Relaxed structures: amorphous Sn54Si30In8Mg8 oxide

A learned potential made each cell by melting and quenching, and DFT then relaxed it at 0 K.

A cell of the glass, with its volume free (In2Mg3O66Si11Sn19), relaxed in r2SCAN+rVV10:
101
Lattice="10.8644 0 0 0 10.8644 0 0 0 10.8644" pbc="T T T"
Sn 3.355 7.221 0.043
O 1.42 3.608 0.057
O 6.132 1.999 0.228
Sn 6.302 10.844 0.253
Sn 10.352 3.444 0.415
Sn 9.818 0.072 0.523
O 8.806 8.779 0.465
O 4.944 6.301 0.776
O 6.62 4.424 0.933
O 10.117 5.375 0.971
O 2.193 6.38 1.358
O 9.84 1.919 1.519
Si 6.143 2.993 1.536
Sn 8.688 6.891 1.56
O 4.008 8.548 1.653
O 0.57 10.481 1.692
O 3.631 0.532 1.77
Sn 2.49 9.835 1.841
O 10.423 7.704 2.138
O 6.162 10.585 2.122
O 4.698 2.85 2.268
O 7.038 7.815 2.282
Sn 0.647 5.97 2.401
O 8.929 10.557 2.379
Sn 5.16 7.167 2.573
O 7.292 2.76 2.716
O 0.816 4.028 2.831
Si 3.912 1.591 2.99
O 8.68 5.673 3.164
Sn 10.5 9.467 3.277
O 2.374 1.966 3.43
O 1.637 8.938 3.416
Sn 7.305 9.676 3.448
Mg 8.935 1.48 3.46
O 5.584 5.269 3.615
Si 1.745 3.34 3.965
Sn 7.497 4.287 4.03
O 3.651 6.739 4.064
O 5.675 8.634 4.238
O 8.876 8.641 4.178
O 4.716 1.059 4.259
O 3.047 4.233 4.328
O 0.485 6.523 4.336
O 10.487 0.276 4.5
O 7.49 0.464 4.626
O 9.194 3.176 4.65
Si 4.218 5.272 4.57
Mg 9.217 6.805 4.753
Sn 1.945 7.727 5.088
O 0.868 3.167 5.332
O 6.613 3.209 5.586
O 7.658 5.608 5.551
O 3.345 9.013 5.61
Si 4.929 8.887 5.669
O 0.474 9.023 5.744
Sn 6.005 1.235 5.797
Si 10.228 3.376 5.872
Si 0.195 10.642 5.944
O 4.667 5.188 6.131
O 1.394 0.733 6.466
O 5.519 10.206 6.45
O 10.282 4.869 6.584
O 2.201 6.449 6.607
O 9.389 7.316 6.603
O 5.373 7.801 6.828
Sn 6.481 4.737 6.936
O 4.551 2.002 7.01
O 9.935 2.407 7.184
O 10.032 10.556 7.244
Si 9.446 5.97 7.507
In 3.92 6.508 7.746
O 7.066 1.008 7.766
Mg 1.155 5.402 7.82
Sn 10.24 8.645 7.903
O 8.121 5.308 8.113
Sn 0.869 1.575 8.158
O 1.623 3.452 8.325
O 1.339 8.715 8.316
In 5.417 9.31 8.394
O 6.666 3.306 8.635
O 5.64 5.601 8.603
O 10.523 6.437 8.624
O 8.368 8.54 8.624
Sn 8.491 1.923 8.799
Sn 5.111 1.99 8.856
O 3.959 8.006 9.179
O 2.015 0.367 9.279
O 2.629 5.533 9.382
O 4.974 0.136 9.597
Si 1.427 9.744 9.567
O 10.383 1.699 9.689
Si 2.45 3.911 9.721
O 3.856 3.156 9.842
Sn 7.031 4.892 9.934
O 10.68 9.863 9.884
O 8.734 3.603 10.049
Si 7.895 8.277 10.112
O 6.413 8.953 10.23
O 8.133 0.449 10.303
O 7.818 6.657 10.555
O 2.182 9.043 10.839

A cell of the glass, with its volume free (In4Mg2O66Si10Sn19), relaxed in r2SCAN+rVV10:
101
Lattice="11.0213 0 0 0 11.0213 0 0 0 11.0213" pbc="T T T"
O 9.69 4.463 0.123
O 5.469 1.489 0.187
O 8.144 6.698 0.19
In 4.106 8.221 0.25
O 9.947 10.503 0.426
Sn 3.75 0.587 0.538
O 7.757 2.54 0.548
Sn 7.698 4.826 0.596
O 6.148 8.236 0.724
O 3.802 4.198 0.848
Sn 0.636 9.32 0.828
O 2.205 8.11 0.947
O 1.728 0.056 1.135
Si 6.698 1.509 1.238
In 9.971 2.715 1.293
O 7.334 10.972 1.316
O 4.421 10.072 1.624
O 6.097 5.021 1.768
Si 4.539 4.949 2.096
O 8.665 4.338 2.328
O 3.935 6.486 2.257
Sn 6.216 9.506 2.263
Sn 9.173 10.586 2.343
O 3.239 1.537 2.438
Si 1.716 0.891 2.616
O 10.801 9.442 2.613
O 0.494 1.956 2.745
O 9.023 1.513 2.79
O 6.187 1.707 2.764
O 7.939 9.317 3.3
O 4.159 3.979 3.395
O 10.625 5.705 3.462
Si 9.118 5.102 3.655
O 5.224 8.813 3.799
O 1.797 10.907 3.84
Sn 4.631 2.038 3.879
O 1.614 7.919 3.96
Sn 3.635 7.403 4.058
O 8.105 6.143 4.324
Sn 10.025 1.827 4.569
O 5.189 6.085 4.631
Sn 0.571 9.551 4.566
O 9.811 10.799 4.563
O 9.329 3.794 4.655
O 2.562 5.706 4.773
Sn 0.659 6.362 4.951
O 10.15 8.194 5.108
O 4.349 0.549 5.245
Sn 8.51 9.284 5.46
O 0.684 1.974 5.587
O 5.151 3.016 5.563
Sn 4.051 4.692 5.605
O 6.957 10.746 5.592
Sn 5.161 9.685 5.712
Sn 6.765 6.262 5.83
O 3.669 8.41 5.771
O 6.882 8.214 6.069
O 8.889 2.01 6.271
O 0.216 4.457 6.271
O 0.879 10.087 6.431
O 2.756 3.329 6.465
Si 1.131 3.142 6.607
O 7.193 4.559 6.626
Sn 9.1 4.152 6.702
O 0.998 6.958 6.767
O 9.37 6.21 7.028
In 4.292 1.784 7.12
Sn 7.672 0.759 7.241
O 4.905 5.713 7.162
O 8.843 10.118 7.329
Si 10.71 6.79 7.724
O 4.858 10.112 7.665
Si 0.793 9.472 7.883
O 6.181 1.851 7.962
O 2.881 0.682 8.24
O 0.855 2.815 8.178
O 10.618 8.371 8.189
O 2.301 9.084 8.394
Si 3.494 10.206 8.519
O 9.058 3.571 8.579
O 0.135 5.821 8.96
O 0.275 10.613 9.001
Sn 5.063 5.514 9.141
O 8.305 0.875 9.177
O 3.848 3.895 9.204
Mg 1.252 1.303 9.391
O 6.13 7.191 9.395
Mg 7.339 2.649 9.461
Sn 9.34 10.232 9.454
Sn 10.766 3.878 9.584
O 7.912 9.029 9.918
O 6.563 4.417 9.96
O 3.564 6.62 10.046
O 3.827 10.126 10.131
In 1.468 6.587 10.515
Si 7.182 7.74 10.49
O 2.709 2.047 10.641
O 10.899 2.115 10.571
Si 3.012 3.659 10.581
O 1.559 4.444 10.61
O 10.932 7.946 10.704

A cell of the glass, with its volume free (In2Mg3O66Si11Sn19), relaxed in r2SCAN+rVV10:
101
Lattice="10.9685 0 0 0 10.9685 0 0 0 10.9685" pbc="T T T"
O 2.402 2.932 0.154
O 4.788 0.781 0.255
O 5.77 3.82 0.342
O 10.808 3.333 0.357
Sn 1.084 9.707 0.598
Si 4.42 10.25 0.639
O 4.366 7.158 0.689
O 0.392 0.61 0.851
O 7.735 8.605 0.951
O 10.246 8.827 0.976
O 7.128 1.612 1.165
Sn 2.554 6.475 1.239
O 3.023 9.972 1.378
Sn 7.261 10.618 1.438
In 6.295 6.815 1.563
O 1.155 5.271 1.746
O 5.496 9.764 1.726
Si 0.286 3.924 1.817
Sn 6.391 3.141 2.211
O 7.461 4.824 2.249
O 4.358 2.878 2.337
O 9.576 6.506 2.361
O 1.191 2.768 2.635
Sn 9.031 8.364 2.741
O 0.959 9.844 2.734
O 9.535 1.41 2.787
O 9.981 4.073 2.807
Sn 0.427 0.81 2.948
Si 8.865 5.226 3.025
O 2.895 7.33 3.077
O 7.251 7.604 3.209
O 8.059 10.257 3.224
In 3.12 9.538 3.469
O 5.194 6.041 3.558
Sn 2.92 2.909 3.723
O 2.596 0.829 3.752
O 6.776 2.268 3.934
O 2.864 4.853 4.014
Si 3.692 6.24 4.115
Sn 8.286 1.076 4.25
O 9.878 8.665 4.519
O 8.403 5.357 4.58
O 4.802 10.072 4.644
Mg 6.667 6.7 4.763
O 0.161 1.011 4.948
O 2.197 9.449 5.374
O 0.711 6.895 5.593
O 3.711 6.993 5.552
Sn 1.889 0.414 5.701
O 2.267 2.624 5.688
Si 10.356 7.819 5.798
O 7.012 0.076 5.887
O 6.584 8.439 5.853
Si 5.797 9.886 5.854
O 8.871 1.615 6.098
O 4.704 4.027 6.537
O 9.143 7.039 6.516
O 7.364 3.676 6.627
Sn 8.762 5.106 6.563
Sn 2.194 7.795 6.57
O 6.572 6.019 6.702
Mg 10.654 2.116 6.777
O 3.448 0.761 6.912
O 0.037 8.832 6.976
Si 7.976 0.69 7.14
O 10.26 3.998 7.207
Si 6.106 4.485 7.197
Sn 3.433 2.807 7.339
O 0.687 0.36 7.421
O 5.351 9.838 7.479
O 9.095 10.541 7.576
Sn 6.537 7.842 7.766
Si 10.631 10.132 7.885
O 2.325 6.469 8.112
O 2.814 8.935 8.179
O 7.247 1.318 8.369
O 2.075 3.757 8.43
Sn 3.766 10.723 8.624
O 8.438 5.347 8.697
O 5.069 6.997 8.652
O 5.996 4.4 8.821
O 8.082 8.301 8.796
O 4.229 1.904 8.974
O 10.554 2.128 8.994
Si 1.847 5.242 9.07
Sn 9.939 4.044 9.316
O 10.712 9.7 9.47
O 0.33 5.429 9.551
Sn 3.554 7.594 9.665
Si 7.22 4.845 9.841
O 2.155 0.135 9.914
O 4.473 9.496 10.135
Mg 7.756 1.665 10.187
O 8.201 3.562 10.3
O 2.891 5.578 10.316
Sn 1.002 1.797 10.351
Sn 8.973 9.004 10.353
O 8.281 10.835 10.688
O 7.063 6.126 10.757
Sn 4.278 2.645 10.905
O 1.876 7.943 10.934

A cell of the glass, with its volume free (In4Mg3O67Si10Sn19), relaxed in r2SCAN+rVV10:
103
Lattice="10.8292 0 0 0 10.8292 0 0 0 10.8292" pbc="T T T"
O 2.586 1.27 0.144
Si 7.8 9.408 0.223
O 1.995 3.905 0.496
O 7.633 7.783 0.502
Sn 8.538 3.596 0.553
Sn 0.702 5.742 0.577
O 5.111 6.17 0.594
O 5.245 1.231 0.691
O 6.433 3.412 0.794
Si 8.793 6.692 0.776
Sn 3.632 7.291 1.321
O 10.356 4.267 1.355
O 7.997 5.43 1.472
O 7.408 10.21 1.544
O 3.408 9.265 1.666
Si 5.422 2.495 1.761
O 9.955 7.105 1.845
Sn 2.357 2.417 1.868
O 0.735 9.799 1.884
O 4.131 3.398 1.982
O 1.895 6.525 1.983
O 8.741 2.387 2.201
O 0.542 1.575 2.334
In 6.191 6.019 2.378
Sn 7.8 0.777 2.832
O 3.468 1.054 2.9
Si 0.371 0.093 2.986
O 6.114 1.895 3.098
Mg 10.354 3.217 3.071
O 4.338 6.759 3.164
O 1.503 3.715 3.376
O 7.383 7.496 3.54
O 5.415 9.635 3.497
Sn 3.462 9.968 3.517
O 9.645 10.677 3.475
In 9.203 6.609 3.751
O 6.243 4.861 4.027
Mg 1.783 6.943 3.991
O 1.386 10.73 4.23
O 9.306 4.558 4.282
Mg 4.601 1.72 4.448
O 7.434 0.107 4.683
O 2.621 8.535 4.676
O 3.78 3.442 4.763
Si 2.26 3.956 4.794
Sn 6.595 8.86 4.812
O 10.809 7.181 4.855
Sn 4.678 5.434 5.027
O 2.592 5.551 5.109
O 10.119 1.734 5.209
O 3.76 0.002 5.351
Sn 9.215 10.762 5.604
O 7.406 3.195 5.72
Si 8.558 4.334 5.712
O 5.239 7.38 5.751
O 1.344 3.285 5.949
O 8.375 8.779 5.907
Sn 1.925 9.827 6.084
O 5.288 1.846 6.327
O 10.745 9.733 6.345
Si 10.802 2.611 6.398
O 8.237 5.7 6.529
O 6.116 9.73 6.733
Si 6.148 3.159 6.755
O 9.65 3.682 6.795
O 5.342 4.566 6.787
Sn 10.408 7.64 6.769
Sn 4.558 0.17 7.179
Si 4.894 7.787 7.312
O 1.493 8.152 7.308
O 2.469 0.517 7.372
O 8.541 0.197 7.617
O 3.871 9.053 7.579
O 0.069 1.674 7.721
O 10.82 5.94 7.744
O 3.96 6.599 8.017
Sn 7.621 9.129 8.008
O 6.785 2.801 8.212
O 6.238 7.588 8.228
O 9.1 7.846 8.295
Sn 9.077 5.413 8.486
O 2.121 3.124 8.779
Sn 9.244 1.558 8.979
Sn 2.433 7.684 8.991
O 4.713 0.747 9.072
Sn 1.684 1.223 9.107
In 5.524 5.821 9.389
O 9.53 3.53 9.528
O 7.436 5.136 9.577
O 1.977 9.978 9.598
O 4.422 3.915 9.744
O 2.266 5.692 9.819
O 6.885 9.8 9.767
Sn 5.872 2.255 9.867
Si 2.775 4.097 9.872
O 10.772 0.793 10.091
O 3.882 8.214 10.287
O 7.845 1.703 10.387
O 9.725 6.134 10.38
O 0.994 7.736 10.47
O 9.314 9.544 10.545
Sn 0.395 9.649 10.809
In 3.912 10.413 10.782

A cell of the glass, with its volume free (In2Mg3O66Si11Sn19), relaxed in r2SCAN+rVV10:
101
Lattice="10.8683 0 0 0 10.8683 0 0 0 10.8683" pbc="T T T"
O 5.649 0.975 0.129
Si 6.742 7.865 0.066
Sn 10.084 1.398 0.227
Mg 2.92 9.381 0.287
O 8.213 0.738 0.446
O 2.409 7.491 0.419
O 2.767 0.491 0.458
O 7.785 6.665 0.48
In 4.805 4.688 0.601
O 9.759 5.025 0.863
Si 6.984 1.615 0.953
O 7.042 3.22 1.016
O 3.897 2.705 1.189
O 9.083 8.874 1.234
O 6.595 8.825 1.387
Sn 9.661 6.872 1.542
O 10.863 10.844 1.452
Sn 4.336 0.692 1.735
O 9.794 2.59 1.774
O 5.849 5.731 1.994
O 4.073 9.628 2.006
O 3.233 4.999 2.134
Mg 2.222 6.587 2.097
O 6.356 1.123 2.421
Si 7.832 9.018 2.494
O 1.379 2.688 2.618
O 0.384 6.76 2.723
Si 10.345 10.538 2.964
Si 10.704 2.556 3.114
Sn 3.141 3.371 3.218
O 8.455 7.561 3.153
O 8.679 10.306 3.197
Si 6.078 5.308 3.505
O 2.819 7.775 3.525
O 4.073 1.532 3.558
Sn 4.626 8.516 3.612
O 10.445 1.08 3.843
O 6.601 8.974 3.778
O 0.239 9.379 3.769
O 5.272 3.891 3.894
O 7.634 5.065 3.912
Sn 5.981 1.987 4.243
O 10.336 3.698 4.235
O 5.654 6.664 4.411
Sn 0.967 7.655 4.504
O 7.88 2.339 4.69
Sn 7.539 7.488 5
O 4.297 9.775 5.082
Mg 8.543 0.354 5.238
O 2.754 3.294 5.161
O 6.534 0.326 5.251
O 1.724 6.05 5.267
Sn 8.591 4.049 5.36
O 10.005 7.365 5.676
In 1.014 4.295 5.881
O 8.312 9.102 5.868
Si 5.206 10.675 6.031
O 4.55 1.326 6.234
O 7.904 5.984 6.305
O 0.87 8.762 6.441
O 10.064 10.545 6.439
Si 9.902 8.913 6.467
O 0.867 2.193 6.575
O 9.988 4.491 6.693
Sn 2.846 2.093 6.859
O 7.405 3.66 7.24
O 3.33 8.652 7.211
O 9.075 1.78 7.295
O 6.002 7.22 7.427
Si 1.945 9.338 7.547
O 5.558 10.078 7.5
O 1.886 0.115 7.556
O 4.764 4.586 7.618
Sn 9.686 6.267 7.56
O 2.319 3.927 7.684
Sn 10.82 0.948 7.794
Sn 6.547 5.39 7.989
O 9.65 8.324 8.033
Si 7.992 2.481 8.259
Si 3.418 4.839 8.445
O 0.569 5.916 8.373
Sn 4.679 8.091 8.544
O 6.789 1.503 8.617
O 3.217 6.446 8.736
O 3.696 1.729 8.802
O 8.351 5.746 8.927
Sn 5.254 0.431 9.084
O 1.504 8.972 9.085
O 10.062 0.001 9.492
O 8.784 2.974 9.629
Sn 1.404 7.067 9.675
O 7.402 8.827 9.76
O 4.327 9.668 9.767
O 0.722 2.085 9.859
O 6.243 4.637 9.896
O 3.259 4.237 10.014
Sn 9.341 9.068 10.001
O 5.376 7.253 10.316
Sn 2.625 2.294 10.453
O 10.491 7.527 10.563
Sn 8.11 4.623 10.736

A cell of the glass, with its volume free (In2Mg3O64Si10Sn19), relaxed in r2SCAN+rVV10:
98
Lattice="11.0626 0 0 0 11.0626 0 0 0 11.0626" pbc="T T T"
O 7.468 1.186 0.036
Sn 5.543 2.035 0.248
O 3.481 2.267 0.221
O 3.689 10.6 0.187
O 6.344 3.802 0.257
O 9.614 7.695 0.406
O 9.263 10.379 0.458
Si 10.28 9.148 0.657
Sn 10.37 2.309 0.845
O 7.107 9.024 1.223
O 9.415 4.054 1.268
O 0.837 6.237 1.298
O 7.473 6.48 1.515
Sn 7.537 4.514 1.611
O 4.443 8.521 1.552
Sn 7.708 10.92 1.645
O 5.749 0.602 1.723
O 0.822 1.272 1.763
Sn 2.558 2.649 1.926
Mg 2.399 7.647 1.873
O 10.891 9.223 2.138
Sn 4.078 10.463 2.146
O 9.037 1.433 2.278
O 4.951 6.089 2.375
Sn 6.095 7.683 2.439
O 4.156 3.622 2.523
O 1.1 3.821 2.45
O 2.323 9.576 2.645
Si 0.943 5.433 2.69
O 3.346 1.132 2.946
Sn 0.767 10.717 3.052
O 6.588 4.189 3.304
Si 5.004 4.753 3.305
O 2.238 6.177 3.37
O 10.688 5.586 3.601
O 7.504 10.919 3.723
O 4.619 10.277 4.117
O 6.611 8.209 4.219
Sn 8.88 1.263 4.365
O 10.168 10.765 4.356
O 1.534 0.716 4.637
O 4.5 5.096 4.786
Sn 3.803 0.911 4.945
O 9.857 2.882 4.905
O 9.77 7.644 4.872
Si 10.567 6.242 5.086
Sn 6.342 9.904 5.205
Sn 2.825 6.01 5.402
O 3.215 2.631 5.602
O 3.419 7.845 5.68
O 0.919 6.405 5.803
Sn 10.03 9.287 5.784
O 0.917 9.522 5.8
O 5.615 0.736 5.907
O 9.613 5.309 5.964
Si 1.328 0.008 6.103
O 8.178 1.029 6.194
Si 9.434 3.732 6.247
O 8.043 9.49 6.402
O 2.933 10.879 6.511
O 7.831 3.705 6.558
O 5.518 9.048 6.9
Sn 6.697 2.126 7.004
O 2.914 4.818 7.005
Si 3.545 3.339 7.055
O 0.456 0.69 7.242
Sn 3.344 8.962 7.268
O 5.123 3.213 7.357
O 10.182 3.437 7.663
O 6.668 5.757 7.784
O 9.994 9.521 7.853
Si 8.387 9.647 8.032
Sn 5.943 7.43 8.079
O 2.721 2.502 8.247
O 1.622 8.876 8.434
Mg 7.902 4.547 8.54
O 4.009 7.561 8.603
In 0.588 2.49 8.712
O 7.597 2.507 8.834
O 7.783 8.38 8.834
O 3.937 10.133 8.849
Mg 0.385 10.461 8.848
O 7.975 11.009 8.773
O 5.221 1.369 9.499
O 0.475 6.649 9.464
Sn 3.303 0.902 9.589
Si 8.241 1.282 9.667
O 1.357 0.801 9.784
Si 1.231 7.997 9.762
O 9.801 1.538 10.055
O 8.529 5.631 10.123
O 5.861 7.627 10.259
Sn 4.184 8.783 10.404
O 0.292 9.224 10.474
O 0.376 3.522 10.657
Sn 7.8 7.428 10.769
In 10.568 5.516 10.861
O 2.458 7.892 10.875
